Relaxed structures from a DFT study of Re on Nb's site at the coherent twin boundary on (112) in Nb (Im-3m)

They can include metastable forms and reference structures, such as a clean host or a free molecule. Learned potentials proposed many of the starting structures, and made any amorphous part.

A guest at one site (Nb155Re), relaxed in r2SCAN with the slip held:
156
Lattice="0 -9.3442 0 8.5832 4.6721 0 0 0 35.1298" pbc="T T T"
Nb 0.506 -7.008 0.673
Nb 3.368 -7.008 0.669
Nb 0.503 -2.336 0.672
Nb 3.361 -2.336 0.671
Nb 6.225 -2.336 0.668
Nb 6.228 2.336 0.665
Nb 2.417 -4.67 2.02
Nb 5.282 -4.669 2.013
Nb 8.139 -4.669 2.016
Nb 2.417 -0.002 2.02
Nb 5.282 -0.003 2.013
Nb 8.139 -0.003 2.016
Nb 1.466 -7.008 3.373
Nb 1.459 -2.336 3.38
Nb 4.319 -2.336 3.372
Nb 7.185 -2.336 3.375
Nb 4.323 2.336 3.359
Nb 7.183 2.336 3.369
Nb 0.503 -4.667 4.727
Nb 3.365 -4.667 4.732
Nb 6.222 -4.669 4.723
Nb 0.503 -0.005 4.727
Nb 3.365 -0.005 4.732
Nb 6.222 -0.003 4.723
Nb 2.388 -7.008 6.058
Nb 2.385 -2.336 6.081
Nb 5.249 -2.336 6.065
Nb 8.126 -2.336 6.104
Nb 5.232 2.336 6.06
Nb 8.111 2.336 6.074
Nb 1.413 -4.703 7.406
Nb 4.292 -4.675 7.393
Nb 7.154 -4.694 7.374
Nb 1.413 0.031 7.406
Nb 4.292 0.003 7.393
Nb 7.154 0.022 7.374
Re 0.559 -7.008 8.709
Nb 3.346 -7.008 8.739
Nb 0.59 -2.336 8.777
Nb 3.469 -2.336 8.773
Nb 6.398 -2.336 8.758
Nb 6.294 2.336 8.758
Nb 2.014 -4.69 10.114
Nb 4.889 -4.676 10.107
Nb 7.768 -4.649 10.089
Nb 2.014 0.018 10.114
Nb 4.889 0.004 10.107
Nb 7.768 -0.023 10.089
Nb 0.013 -7.008 11.442
Nb 2.868 -7.008 11.503
Nb 0.008 -2.336 11.487
Nb 2.874 -2.336 11.493
Nb 5.737 -2.336 11.486
Nb 5.727 2.336 11.499
Nb 0.951 -4.678 12.806
Nb 3.816 -4.67 12.812
Nb 6.68 -4.664 12.81
Nb 0.951 0.006 12.806
Nb 3.816 -0.002 12.812
Nb 6.68 -0.008 12.81
Nb 1.936 -2.336 14.149
Nb 7.657 2.336 14.148
Nb 1.929 -7.008 14.151
Nb 4.793 -2.336 14.163
Nb 7.652 -2.336 14.155
Nb 4.796 2.336 14.159
Nb 0.027 -4.675 15.506
Nb 2.89 -4.673 15.508
Nb 5.752 -4.671 15.513
Nb 0.027 0.003 15.506
Nb 2.89 0.001 15.508
Nb 5.752 -0.001 15.513
Nb 0.984 -7.008 16.861
Nb 3.849 -7.008 16.867
Nb 0.982 -2.336 16.858
Nb 3.84 -2.336 16.868
Nb 6.701 -2.336 16.871
Nb 6.709 2.336 16.863
Nb 1.929 -4.673 18.209
Nb 4.791 -4.673 18.214
Nb 7.653 -4.671 18.213
Nb 1.929 0.001 18.209
Nb 4.791 0.001 18.214
Nb 7.653 -0.001 18.213
Nb 0.016 -7.008 19.56
Nb 2.877 -7.008 19.558
Nb 0.015 -2.336 19.558
Nb 2.873 -2.336 19.558
Nb 5.737 -2.336 19.561
Nb 5.739 2.336 19.561
Nb 0.97 -4.672 20.913
Nb 3.831 -4.672 20.915
Nb 6.692 -4.672 20.916
Nb 0.97 0 20.913
Nb 3.831 0 20.915
Nb 6.692 0 20.916
Nb 1.927 -7.008 22.269
Nb 1.925 -2.336 22.268
Nb 4.787 -2.336 22.27
Nb 7.649 -2.336 22.27
Nb 4.787 2.336 22.272
Nb 7.648 2.336 22.27
Nb 0.04 -4.672 23.615
Nb 2.9 -4.672 23.614
Nb 5.761 -4.672 23.616
Nb 0.04 0 23.615
Nb 2.9 0 23.614
Nb 5.761 0 23.616
Nb 0.982 -7.008 24.941
Nb 3.843 -7.008 24.941
Nb 0.983 -2.336 24.94
Nb 3.844 -2.336 24.939
Nb 6.705 -2.336 24.94
Nb 6.705 2.336 24.941
Nb 1.825 -4.672 26.323
Nb 4.686 -4.672 26.323
Nb 7.547 -4.672 26.323
Nb 1.825 0 26.323
Nb 4.686 0 26.323
Nb 7.547 0 26.323
Nb 0.395 -7.008 27.687
Nb 3.257 -7.008 27.688
Nb 0.395 -2.336 27.688
Nb 3.257 -2.336 27.688
Nb 6.118 -2.336 27.688
Nb 6.117 2.336 27.688
Nb 2.416 -4.672 29.07
Nb 5.276 -4.672 29.07
Nb 8.138 -4.672 29.07
Nb 2.416 -0.001 29.07
Nb 5.276 0 29.07
Nb 8.138 0 29.07
Nb 1.473 -7.008 30.396
Nb 1.471 -2.336 30.396
Nb 4.333 -2.336 30.396
Nb 7.195 -2.336 30.394
Nb 4.333 2.336 30.396
Nb 7.193 2.336 30.395
Nb 0.499 -4.672 31.742
Nb 3.36 -4.672 31.741
Nb 6.221 -4.671 31.74
Nb 0.499 0 31.742
Nb 3.36 -0.001 31.741
Nb 6.221 -0.001 31.74
Nb 2.408 -7.008 33.099
Nb 2.403 -2.336 33.097
Nb 5.265 -2.336 33.096
Nb 8.13 -2.336 33.096
Nb 5.267 2.336 33.095
Nb 8.127 2.336 33.095
Nb 1.448 -4.673 34.452
Nb 4.309 -4.671 34.451
Nb 7.172 -4.671 34.45
Nb 1.448 0 34.452
Nb 4.309 -0.001 34.451
Nb 7.172 -0.001 34.45

A guest at one site (Nb155Re), relaxed in r2SCAN with the slip held:
156
Lattice="0 -9.3442 0 8.5832 4.6721 0 0 0 35.1298" pbc="T T T"
Nb 0.5 -7.01 0.666
Nb 3.363 -7.008 0.669
Nb 0.5 -2.335 0.666
Nb 3.363 -2.336 0.669
Nb 6.227 -2.336 0.668
Nb 6.227 2.336 0.668
Nb 2.422 -4.672 2.019
Nb 5.276 -4.672 2.015
Nb 8.136 -4.672 2.016
Nb 2.411 0 2.017
Nb 5.278 0 2.002
Nb 8.143 0 2.019
Nb 1.457 -7.005 3.363
Nb 1.457 -2.339 3.363
Nb 4.319 -2.334 3.376
Nb 7.181 -2.341 3.373
Nb 4.319 2.334 3.376
Nb 7.181 2.341 3.373
Nb 0.507 -4.672 4.722
Nb 3.366 -4.672 4.722
Nb 6.225 -4.672 4.718
Nb 3.356 0 4.71
Nb 6.204 0 4.718
Nb 0.524 0 4.765
Nb 2.372 -7.051 6.072
Nb 2.372 -2.293 6.072
Nb 5.248 -2.339 6.068
Nb 8.106 -2.326 6.051
Nb 5.248 2.339 6.068
Nb 8.106 2.326 6.051
Nb 1.443 -4.672 7.373
Nb 4.289 -4.672 7.373
Nb 7.216 -4.672 7.377
Re 1.426 0 7.365
Nb 4.232 0 7.391
Nb 7.161 0 7.374
Nb 0.596 -7.046 8.712
Nb 0.596 -2.298 8.712
Nb 3.442 -7.01 8.76
Nb 3.442 -2.334 8.76
Nb 6.31 -2.331 8.753
Nb 6.31 2.331 8.753
Nb 2.02 -4.672 10.096
Nb 4.895 -4.672 10.118
Nb 7.742 -4.672 10.112
Nb 2.035 0 10.062
Nb 4.907 0 10.118
Nb 7.763 0 10.108
Nb 0.01 -7.012 11.484
Nb 2.871 -7.015 11.492
Nb 0.01 -2.332 11.484
Nb 2.871 -2.33 11.492
Nb 5.735 -2.34 11.496
Nb 5.735 2.34 11.496
Nb 0.954 -4.672 12.806
Nb 3.815 -4.672 12.815
Nb 6.674 -4.672 12.823
Nb 0.957 0 12.804
Nb 3.818 0 12.812
Nb 6.68 0 12.823
Nb 1.93 -7.01 14.151
Nb 1.93 -2.334 14.151
Nb 4.791 -2.336 14.159
Nb 7.654 -2.337 14.161
Nb 4.791 2.336 14.159
Nb 7.654 2.337 14.161
Nb 0.026 -4.672 15.51
Nb 2.887 -4.672 15.508
Nb 5.749 -4.672 15.518
Nb 0.027 0 15.513
Nb 2.886 0 15.51
Nb 5.747 0 15.519
Nb 0.982 -7.008 16.867
Nb 3.842 -7.008 16.868
Nb 0.982 -2.336 16.867
Nb 3.842 -2.337 16.868
Nb 6.704 -2.336 16.871
Nb 6.704 2.336 16.871
Nb 1.929 -4.672 18.212
Nb 4.79 -4.672 18.217
Nb 7.651 -4.672 18.218
Nb 1.928 0 18.214
Nb 4.789 0 18.215
Nb 7.651 0 18.215
Nb 0.014 -7.007 19.563
Nb 2.874 -7.008 19.561
Nb 0.014 -2.337 19.563
Nb 2.874 -2.336 19.561
Nb 5.736 -2.336 19.564
Nb 5.736 2.336 19.564
Nb 0.97 -4.672 20.917
Nb 3.831 -4.672 20.917
Nb 6.692 -4.672 20.919
Nb 0.97 0 20.917
Nb 3.831 0 20.917
Nb 6.692 0 20.918
Nb 1.927 -7.008 22.272
Nb 1.927 -2.336 22.272
Nb 4.788 -2.336 22.272
Nb 7.649 -2.336 22.273
Nb 4.788 2.336 22.272
Nb 7.649 2.336 22.273
Nb 0.039 -4.672 23.617
Nb 2.9 -4.672 23.617
Nb 5.761 -4.672 23.617
Nb 0.04 0 23.618
Nb 2.901 0 23.617
Nb 5.761 0 23.617
Nb 0.984 -7.008 24.942
Nb 3.845 -7.008 24.942
Nb 0.984 -2.336 24.942
Nb 3.845 -2.336 24.942
Nb 6.705 -2.336 24.942
Nb 6.705 2.336 24.942
Nb 1.826 -4.672 26.324
Nb 4.687 -4.672 26.324
Nb 7.549 -4.672 26.325
Nb 1.827 0 26.324
Nb 4.687 0 26.325
Nb 7.549 0 26.324
Nb 0.397 -7.008 27.69
Nb 3.257 -7.008 27.69
Nb 0.397 -2.336 27.69
Nb 3.257 -2.336 27.69
Nb 6.118 -2.336 27.689
Nb 6.118 2.336 27.689
Nb 2.415 -4.672 29.071
Nb 5.278 -4.672 29.072
Nb 8.138 -4.672 29.072
Nb 2.416 0 29.071
Nb 5.277 0 29.072
Nb 8.138 0 29.071
Nb 1.472 -7.008 30.398
Nb 1.472 -2.336 30.398
Nb 4.333 -2.336 30.396
Nb 7.194 -2.337 30.396
Nb 4.333 2.336 30.396
Nb 7.194 2.337 30.396
Nb 0.498 -4.672 31.742
Nb 3.359 -4.672 31.741
Nb 6.22 -4.672 31.742
Nb 0.499 0 31.741
Nb 3.361 0 31.742
Nb 6.222 0 31.741
Nb 2.403 -7.008 33.096
Nb 2.403 -2.336 33.096
Nb 5.264 -2.336 33.096
Nb 8.127 -2.336 33.095
Nb 5.264 2.336 33.096
Nb 8.127 2.336 33.095
Nb 4.311 0 34.45
Nb 1.45 -4.672 34.453
Nb 4.307 -4.672 34.452
Nb 7.168 -4.672 34.453
Nb 1.449 0 34.453
Nb 7.172 0 34.452

A guest at one site (Nb155Re), relaxed in r2SCAN with the slip held:
156
Lattice="0 -9.3442 0 8.5832 4.6721 0 0 0 35.1298" pbc="T T T"
Nb 0.505 -7.008 0.677
Nb 3.361 -7.008 0.676
Nb 0.507 -2.336 0.676
Nb 3.368 -2.336 0.676
Nb 6.225 -2.336 0.67
Nb 6.225 2.336 0.655
Nb 2.417 -4.669 2.018
Nb 5.277 -4.674 2.02
Nb 8.141 -4.666 2.017
Nb 2.417 -0.003 2.018
Nb 5.277 0.002 2.02
Nb 8.141 -0.006 2.017
Nb 1.482 -7.008 3.421
Nb 1.458 -2.336 3.377
Nb 4.315 -2.336 3.369
Nb 7.182 -2.336 3.366
Nb 4.314 2.336 3.355
Nb 7.165 2.336 3.362
Nb 0.497 -4.665 4.713
Nb 3.344 -4.715 4.736
Nb 6.224 -4.667 4.717
Nb 0.497 -0.007 4.713
Nb 3.344 0.043 4.736
Nb 6.224 -0.005 4.717
Re 2.388 -7.008 6.046
Nb 5.247 -2.336 6.043
Nb 8.166 -2.336 6.049
Nb 5.195 2.336 6.049
Nb 2.385 -2.336 6.054
Nb 8.107 2.336 6.063
Nb 1.45 -4.709 7.344
Nb 1.45 0.037 7.344
Nb 4.293 -4.671 7.372
Nb 7.155 -4.68 7.372
Nb 4.293 -0.001 7.372
Nb 7.155 0.008 7.372
Nb 0.591 -7.008 8.749
Nb 3.404 -7.008 8.684
Nb 3.447 -2.336 8.742
Nb 6.326 -2.336 8.743
Nb 6.29 2.336 8.746
Nb 0.59 -2.336 8.753
Nb 2.029 -4.677 10.104
Nb 4.886 -4.673 10.098
Nb 7.753 -4.672 10.107
Nb 2.029 0.005 10.104
Nb 4.886 0.001 10.098
Nb 7.753 0 10.107
Nb 0.008 -7.008 11.501
Nb 2.865 -7.008 11.484
Nb 0.011 -2.336 11.485
Nb 2.874 -2.336 11.485
Nb 5.735 -2.336 11.49
Nb 5.731 2.336 11.491
Nb 0.955 -4.672 12.816
Nb 3.815 -4.674 12.81
Nb 6.676 -4.672 12.814
Nb 0.955 0 12.816
Nb 3.815 0.001 12.81
Nb 6.676 0 12.814
Nb 1.931 -7.008 14.158
Nb 1.93 -2.336 14.157
Nb 4.789 -2.336 14.156
Nb 7.651 -2.336 14.162
Nb 4.791 2.336 14.155
Nb 7.652 2.336 14.156
Nb 0.026 -4.672 15.515
Nb 2.888 -4.672 15.512
Nb 5.748 -4.673 15.512
Nb 0.026 0 15.515
Nb 2.888 0 15.512
Nb 5.748 0.001 15.512
Nb 0.982 -7.008 16.87
Nb 3.844 -7.008 16.868
Nb 0.982 -2.336 16.868
Nb 3.844 -2.336 16.867
Nb 6.705 -2.336 16.869
Nb 6.704 2.336 16.869
Nb 1.929 -4.672 18.216
Nb 4.791 -4.672 18.214
Nb 7.652 -4.672 18.216
Nb 1.929 0 18.216
Nb 4.791 0 18.214
Nb 7.652 0 18.216
Nb 0.016 -7.008 19.564
Nb 2.877 -7.008 19.563
Nb 0.015 -2.336 19.563
Nb 2.876 -2.336 19.563
Nb 5.737 -2.336 19.563
Nb 5.737 2.336 19.562
Nb 0.972 -4.672 20.919
Nb 3.833 -4.672 20.918
Nb 6.693 -4.672 20.918
Nb 0.972 0 20.919
Nb 3.833 0 20.918
Nb 6.693 0 20.918
Nb 1.928 -7.008 22.273
Nb 1.928 -2.336 22.274
Nb 4.789 -2.336 22.273
Nb 7.65 -2.336 22.273
Nb 4.789 2.336 22.273
Nb 7.649 2.336 22.273
Nb 0.041 -4.672 23.618
Nb 2.902 -4.672 23.619
Nb 5.763 -4.672 23.619
Nb 0.041 0 23.618
Nb 2.902 0 23.619
Nb 5.763 0 23.619
Nb 0.984 -7.008 24.944
Nb 3.845 -7.008 24.945
Nb 0.984 -2.336 24.944
Nb 3.846 -2.336 24.944
Nb 6.706 -2.336 24.944
Nb 6.706 2.336 24.944
Nb 1.827 -4.672 26.326
Nb 4.688 -4.672 26.327
Nb 7.549 -4.672 26.326
Nb 1.827 0 26.326
Nb 4.688 0 26.327
Nb 7.549 0 26.326
Nb 0.396 -7.008 27.691
Nb 3.257 -7.008 27.692
Nb 0.396 -2.336 27.691
Nb 3.257 -2.336 27.692
Nb 6.119 -2.336 27.692
Nb 6.119 2.336 27.691
Nb 2.416 -4.672 29.075
Nb 5.277 -4.672 29.074
Nb 8.138 -4.672 29.073
Nb 2.416 0 29.075
Nb 5.277 0 29.074
Nb 8.138 0 29.073
Nb 1.473 -7.008 30.398
Nb 1.472 -2.336 30.399
Nb 4.332 -2.336 30.399
Nb 7.194 -2.336 30.399
Nb 4.334 2.336 30.4
Nb 7.195 2.336 30.398
Nb 0.5 -4.672 31.743
Nb 3.36 -4.672 31.746
Nb 6.221 -4.672 31.744
Nb 0.5 0 31.743
Nb 3.36 0 31.746
Nb 6.221 0 31.744
Nb 2.404 -7.008 33.103
Nb 2.406 -2.336 33.102
Nb 5.264 -2.336 33.099
Nb 8.125 -2.336 33.099
Nb 5.267 2.336 33.097
Nb 8.13 2.336 33.099
Nb 1.447 -4.674 34.456
Nb 4.309 -4.671 34.457
Nb 7.175 -4.672 34.452
Nb 1.447 0.002 34.456
Nb 4.309 -0.001 34.457
Nb 7.175 0 34.452

A guest at one site (Nb155Re), relaxed in r2SCAN with the slip held:
156
Lattice="0 -9.3442 0 8.5832 4.6721 0 0 0 35.1298" pbc="T T T"
Nb 3.344 -7.056 0.688
Nb 0.496 -6.998 0.66
Nb 0.496 -2.346 0.66
Nb 3.344 -2.288 0.688
Nb 6.221 -2.343 0.666
Nb 6.221 2.343 0.666
Nb 2.412 -4.672 1.999
Nb 5.27 -4.672 1.999
Nb 8.19 -4.672 2.006
Re 2.407 0 2
Nb 5.213 0 2
Nb 8.136 0 2.006
Nb 1.47 -7.056 3.322
Nb 1.47 -2.288 3.322
Nb 7.176 -2.328 3.347
Nb 7.176 2.328 3.347
Nb 4.316 -2.342 3.351
Nb 4.316 2.342 3.351
Nb 3.338 0 4.641
Nb 0.5 -4.672 4.693
Nb 3.352 -4.672 4.691
Nb 6.229 -4.672 4.701
Nb 0.499 0 4.704
Nb 6.219 0 4.698
Nb 2.384 -7.008 6.035
Nb 2.384 -2.336 6.035
Nb 5.242 -2.329 6.035
Nb 8.106 -2.336 6.034
Nb 5.242 2.329 6.035
Nb 8.106 2.336 6.034
Nb 1.437 -4.672 7.359
Nb 4.294 -4.672 7.357
Nb 7.158 -4.672 7.371
Nb 1.44 0 7.353
Nb 4.298 0 7.358
Nb 7.162 0 7.364
Nb 0.596 -7.009 8.74
Nb 3.457 -7.01 8.743
Nb 0.596 -2.335 8.74
Nb 3.457 -2.334 8.743
Nb 6.314 -2.335 8.744
Nb 6.314 2.335 8.744
Nb 2.026 -4.672 10.108
Nb 4.886 -4.672 10.108
Nb 7.747 -4.672 10.11
Nb 2.026 0 10.105
Nb 4.891 0 10.111
Nb 7.75 0 10.108
Nb 0.01 -7.008 11.49
Nb 2.871 -7.009 11.491
Nb 0.01 -2.336 11.49
Nb 2.871 -2.335 11.491
Nb 5.731 -2.336 11.493
Nb 5.731 2.336 11.493
Nb 0.953 -4.672 12.816
Nb 3.814 -4.672 12.816
Nb 6.676 -4.672 12.817
Nb 0.954 0 12.815
Nb 3.814 0 12.818
Nb 6.676 0 12.818
Nb 1.928 -7.008 14.161
Nb 1.928 -2.336 14.161
Nb 4.789 -2.336 14.162
Nb 7.651 -2.336 14.162
Nb 4.789 2.336 14.162
Nb 7.651 2.336 14.162
Nb 0.024 -4.672 15.517
Nb 2.885 -4.672 15.517
Nb 5.747 -4.672 15.517
Nb 0.025 0 15.517
Nb 2.885 0 15.518
Nb 5.746 0 15.518
Nb 0.981 -7.008 16.873
Nb 3.842 -7.008 16.873
Nb 0.981 -2.336 16.873
Nb 3.842 -2.336 16.873
Nb 6.703 -2.336 16.873
Nb 6.703 2.336 16.873
Nb 1.928 -4.672 18.22
Nb 4.79 -4.672 18.22
Nb 7.651 -4.672 18.22
Nb 1.928 0 18.221
Nb 4.79 0 18.221
Nb 7.651 0 18.22
Nb 0.015 -7.008 19.568
Nb 2.876 -7.008 19.568
Nb 0.015 -2.336 19.568
Nb 2.876 -2.336 19.568
Nb 5.737 -2.336 19.568
Nb 5.737 2.336 19.568
Nb 0.972 -4.672 20.924
Nb 3.833 -4.672 20.923
Nb 6.694 -4.672 20.923
Nb 0.972 0 20.923
Nb 3.833 0 20.923
Nb 6.694 0 20.924
Nb 1.929 -7.008 22.279
Nb 1.929 -2.336 22.279
Nb 4.79 -2.336 22.279
Nb 7.651 -2.336 22.279
Nb 4.79 2.336 22.279
Nb 7.651 2.336 22.279
Nb 0.042 -4.672 23.624
Nb 2.903 -4.672 23.624
Nb 5.764 -4.672 23.624
Nb 0.042 0 23.624
Nb 2.904 0 23.624
Nb 5.765 0 23.624
Nb 0.987 -7.008 24.95
Nb 3.848 -7.008 24.95
Nb 0.987 -2.336 24.95
Nb 3.848 -2.336 24.95
Nb 6.709 -2.336 24.949
Nb 6.709 2.336 24.949
Nb 1.831 -4.672 26.332
Nb 4.691 -4.672 26.332
Nb 7.551 -4.672 26.332
Nb 1.83 0 26.331
Nb 4.691 0 26.333
Nb 7.553 0 26.332
Nb 0.4 -7.009 27.696
Nb 3.26 -7.009 27.698
Nb 0.4 -2.336 27.696
Nb 3.26 -2.336 27.698
Nb 6.121 -2.336 27.698
Nb 6.121 2.336 27.698
Nb 2.418 -4.672 29.081
Nb 5.278 -4.672 29.08
Nb 8.14 -4.672 29.082
Nb 2.418 0 29.082
Nb 5.28 0 29.078
Nb 8.142 0 29.08
Nb 1.473 -7.01 30.405
Nb 1.473 -2.334 30.405
Nb 4.335 -2.336 30.407
Nb 7.199 -2.337 30.404
Nb 4.335 2.336 30.407
Nb 7.199 2.337 30.404
Nb 6.222 -4.672 31.749
Nb 6.222 0 31.737
Nb 0.505 -4.672 31.752
Nb 3.364 -4.672 31.753
Nb 0.501 0 31.756
Nb 3.358 0 31.754
Nb 2.404 -7.006 33.104
Nb 2.404 -2.338 33.104
Nb 5.264 -2.334 33.108
Nb 8.127 -2.342 33.102
Nb 5.264 2.334 33.108
Nb 8.127 2.342 33.102
Nb 4.307 0 34.444
Nb 7.156 0 34.449
Nb 1.452 -4.672 34.457
Nb 4.305 -4.672 34.457
Nb 7.17 -4.672 34.452
Nb 1.47 0 34.512

A guest at one site (Nb155Re), relaxed in r2SCAN with the slip held:
156
Lattice="0 -9.3442 0 8.5832 4.6721 0 0 0 35.1298" pbc="T T T"
Re 0.498 -7.008 0.657
Nb 3.302 -7.008 0.654
Nb 0.498 -2.336 0.657
Nb 3.358 -2.336 0.652
Nb 6.277 -2.336 0.66
Nb 6.221 2.336 0.662
Nb 2.412 -4.663 1.996
Nb 5.27 -4.68 1.994
Nb 8.149 -4.623 1.972
Nb 2.412 -0.009 1.996
Nb 5.27 0.008 1.994
Nb 8.149 -0.049 1.972
Nb 1.431 -7.008 3.287
Nb 1.448 -2.336 3.339
Nb 4.325 -2.336 3.348
Nb 4.313 2.336 3.345
Nb 7.178 2.336 3.34
Nb 7.177 -2.336 3.353
Nb 0.496 -4.67 4.692
Nb 3.355 -4.678 4.692
Nb 6.219 -4.672 4.69
Nb 0.496 -0.002 4.692
Nb 3.355 0.006 4.692
Nb 6.219 -0.001 4.69
Nb 2.38 -7.008 6.032
Nb 2.378 -2.336 6.035
Nb 5.242 -2.336 6.048
Nb 8.107 -2.336 6.032
Nb 5.244 2.336 6.038
Nb 8.101 2.336 6.034
Nb 1.439 -4.673 7.361
Nb 4.297 -4.672 7.365
Nb 7.162 -4.672 7.36
Nb 1.439 0.001 7.361
Nb 4.297 0 7.365
Nb 7.162 0 7.36
Nb 0.596 -7.008 8.741
Nb 3.457 -7.008 8.743
Nb 0.594 -2.336 8.742
Nb 3.454 -2.336 8.744
Nb 6.316 -2.336 8.747
Nb 6.318 2.336 8.745
Nb 2.026 -4.673 10.11
Nb 4.888 -4.673 10.111
Nb 7.749 -4.672 10.109
Nb 2.026 0.001 10.11
Nb 4.888 0.001 10.111
Nb 7.749 0 10.109
Nb 0.01 -7.008 11.492
Nb 2.871 -7.008 11.493
Nb 0.009 -2.336 11.492
Nb 2.87 -2.336 11.492
Nb 5.732 -2.336 11.493
Nb 5.732 2.336 11.494
Nb 0.954 -4.672 12.818
Nb 3.814 -4.672 12.819
Nb 6.676 -4.672 12.818
Nb 0.954 0 12.818
Nb 3.814 0 12.819
Nb 6.676 0 12.818
Nb 1.928 -7.008 14.163
Nb 1.928 -2.336 14.163
Nb 4.789 -2.336 14.163
Nb 7.65 -2.336 14.163
Nb 4.789 2.336 14.164
Nb 7.65 2.336 14.163
Nb 0.024 -4.672 15.519
Nb 2.885 -4.672 15.519
Nb 5.746 -4.672 15.519
Nb 0.024 0 15.519
Nb 2.885 0 15.519
Nb 5.746 0 15.519
Nb 0.981 -7.008 16.874
Nb 3.842 -7.008 16.875
Nb 0.981 -2.336 16.874
Nb 3.842 -2.336 16.874
Nb 6.703 -2.336 16.874
Nb 6.703 2.336 16.874
Nb 1.929 -4.672 18.222
Nb 4.79 -4.672 18.222
Nb 7.651 -4.672 18.222
Nb 1.929 0 18.222
Nb 4.79 0 18.222
Nb 7.651 0 18.222
Nb 0.015 -7.008 19.569
Nb 2.876 -7.008 19.569
Nb 0.015 -2.336 19.57
Nb 2.876 -2.336 19.57
Nb 5.737 -2.336 19.569
Nb 5.737 2.336 19.57
Nb 0.972 -4.672 20.925
Nb 3.833 -4.672 20.925
Nb 6.694 -4.672 20.925
Nb 0.972 0 20.925
Nb 3.833 0 20.925
Nb 6.694 0 20.925
Nb 1.929 -7.008 22.28
Nb 1.929 -2.336 22.281
Nb 4.79 -2.336 22.28
Nb 7.651 -2.336 22.28
Nb 4.79 2.336 22.28
Nb 7.651 2.336 22.281
Nb 0.042 -4.672 23.626
Nb 2.904 -4.672 23.626
Nb 5.765 -4.672 23.625
Nb 0.042 0 23.626
Nb 2.904 0 23.626
Nb 5.765 0 23.625
Nb 3.847 -2.336 24.95
Nb 0.986 -7.008 24.952
Nb 3.847 -7.008 24.951
Nb 0.987 -2.336 24.952
Nb 6.708 -2.336 24.95
Nb 6.709 2.336 24.952
Nb 1.83 -4.672 26.335
Nb 4.691 -4.671 26.333
Nb 7.553 -4.671 26.334
Nb 1.83 0 26.335
Nb 4.691 -0.001 26.333
Nb 7.553 -0.001 26.334
Nb 0.4 -7.008 27.702
Nb 3.263 -7.008 27.697
Nb 0.402 -2.336 27.702
Nb 3.261 -2.336 27.699
Nb 6.122 -2.336 27.701
Nb 6.126 2.336 27.699
Nb 2.417 -4.672 29.084
Nb 5.282 -4.672 29.079
Nb 8.14 -4.672 29.082
Nb 2.417 0 29.084
Nb 5.282 0 29.079
Nb 8.14 -0.001 29.082
Nb 1.472 -7.008 30.412
Nb 1.478 -2.336 30.41
Nb 4.335 -2.336 30.405
Nb 7.199 -2.336 30.411
Nb 4.337 2.336 30.396
Nb 7.201 2.336 30.409
Nb 0.5 -4.67 31.752
Nb 3.36 -4.673 31.754
Nb 6.224 -4.666 31.751
Nb 0.5 -0.002 31.752
Nb 3.36 0.001 31.754
Nb 6.224 -0.006 31.751
Nb 2.402 -7.008 33.091
Nb 2.401 -2.336 33.104
Nb 5.266 -2.336 33.099
Nb 5.254 2.336 33.096
Nb 8.131 2.336 33.105
Nb 8.148 -2.336 33.157
Nb 4.309 -4.664 34.45
Nb 7.168 -4.681 34.448
Nb 4.309 -0.008 34.45
Nb 7.168 0.009 34.448
Nb 1.43 -4.721 34.472
Nb 1.43 0.049 34.472
